Relaxed structures: Pnma SnSe(100) on R-3m RbLuS2(10-14)

2 cells of SnSe(100) on 1 of RbLuS2(10-14), with [010] along [1-210]; the film is strained by −3.8% and −4.0% in the plane and +2.1% along its normal. The learned potential PET-MAD placed the film on the substrate, for up to three pairs of terminations. DFT then relaxed up to 6 Å on each side of the interface, with the rest of the substrate held and the rest of the film rigid, and the same atoms of each slab alone.

The interface (7 Lu, 7 Rb, 14 S, 16 Se and 16 Sn atoms), relaxed in r2SCAN+rVV10:
60
Lattice="3.9486 0 0 0 8.863 0 0 0 56" pbc="T T F"
Rb 0.007 7.064 7.149
S 1.977 0.896 7.207
Lu 0.001 2.577 7.677
S 1.977 4.453 7.654
S 0.001 2.658 10.248
Rb 1.977 0.02 10.339
Lu 1.975 4.531 10.352
S 0 6.333 10.569
S 1.974 4.435 13.066
Rb 0 1.827 13.301
Lu 0 6.258 13.301
S 1.974 8.081 13.537
S 0 6.194 15.998
Rb 1.974 3.586 16.234
Lu 1.974 8.017 16.234
S 0 0.977 16.469
S 1.974 7.953 18.93
Lu 0 0.913 19.166
Rb 0 5.345 19.166
S 1.974 2.736 19.402
S 3.948 0.859 21.868
Lu 1.973 2.675 22.082
Rb 1.974 7.134 22.136
S 3.947 4.508 22.321
S 1.972 2.635 24.748
Lu 3.947 4.419 24.984
Rb 3.946 0.063 25.164
S 1.972 6.224 25.313
Sn 1.972 1.952 27.876
Se 3.946 3.858 27.902
Sn 1.972 6.241 28.119
Se 3.946 8.191 28.403
Se 1.971 1.788 30.665
Se 1.972 6.103 31.09
Sn 3.946 8.767 31.07
Sn 3.946 4.336 31.572
Sn 1.973 3.155 34.007
Sn 1.973 7.586 34.007
Se 3.944 1.311 34.374
Se 3.944 5.743 34.374
Se 1.972 3.528 36.77
Se 1.972 7.959 36.77
Sn 3.946 0.942 37.136
Sn 3.946 5.373 37.136
Sn 1.961 1.912 39.867
Sn 1.961 6.343 39.867
Se 3.938 3.754 40.244
Se 3.938 8.185 40.244
Se 1.968 1.539 42.63
Se 1.968 5.97 42.63
Sn 3.942 4.125 43.004
Sn 3.942 8.557 43.004
Sn 1.966 3.241 45.783
Sn 1.966 7.673 45.783
Se 3.943 1.362 46.105
Se 3.943 5.794 46.105
Se 1.969 3.577 48.504
Se 1.969 8.009 48.504
Sn 3.943 1.045 48.837
Sn 3.943 5.477 48.837

The strained slab of Pnma SnSe(100) alone (16 Se and 16 Sn atoms), relaxed in r2SCAN+rVV10:
32
Lattice="3.9486 0 0 0 8.863 0 0 0 34.56" pbc="T T F"
Sn 1.97 1.786 6.947
Sn 1.97 6.217 6.947
Se 3.944 3.681 7.317
Se 3.944 8.112 7.317
Se 1.969 1.471 9.656
Se 1.969 5.902 9.656
Sn 3.944 4.003 10.034
Sn 3.944 8.435 10.035
Sn 1.971 3.142 12.784
Sn 1.971 7.573 12.784
Se 3.943 1.298 13.151
Se 3.943 5.73 13.151
Se 1.971 3.515 15.548
Se 1.971 7.946 15.548
Sn 3.945 0.929 15.914
Sn 3.945 5.36 15.914
Sn 1.96 1.898 18.645
Sn 1.96 6.33 18.645
Se 3.937 3.741 19.021
Se 3.937 8.172 19.021
Se 1.966 1.526 21.408
Se 1.966 5.957 21.408
Sn 3.94 4.112 21.782
Sn 3.94 8.544 21.782
Sn 1.965 3.228 24.561
Sn 1.965 7.66 24.561
Se 3.941 1.349 24.883
Se 3.941 5.78 24.883
Se 1.967 3.564 27.282
Se 1.967 7.995 27.282
Sn 3.941 1.032 27.614
Sn 3.941 5.464 27.614
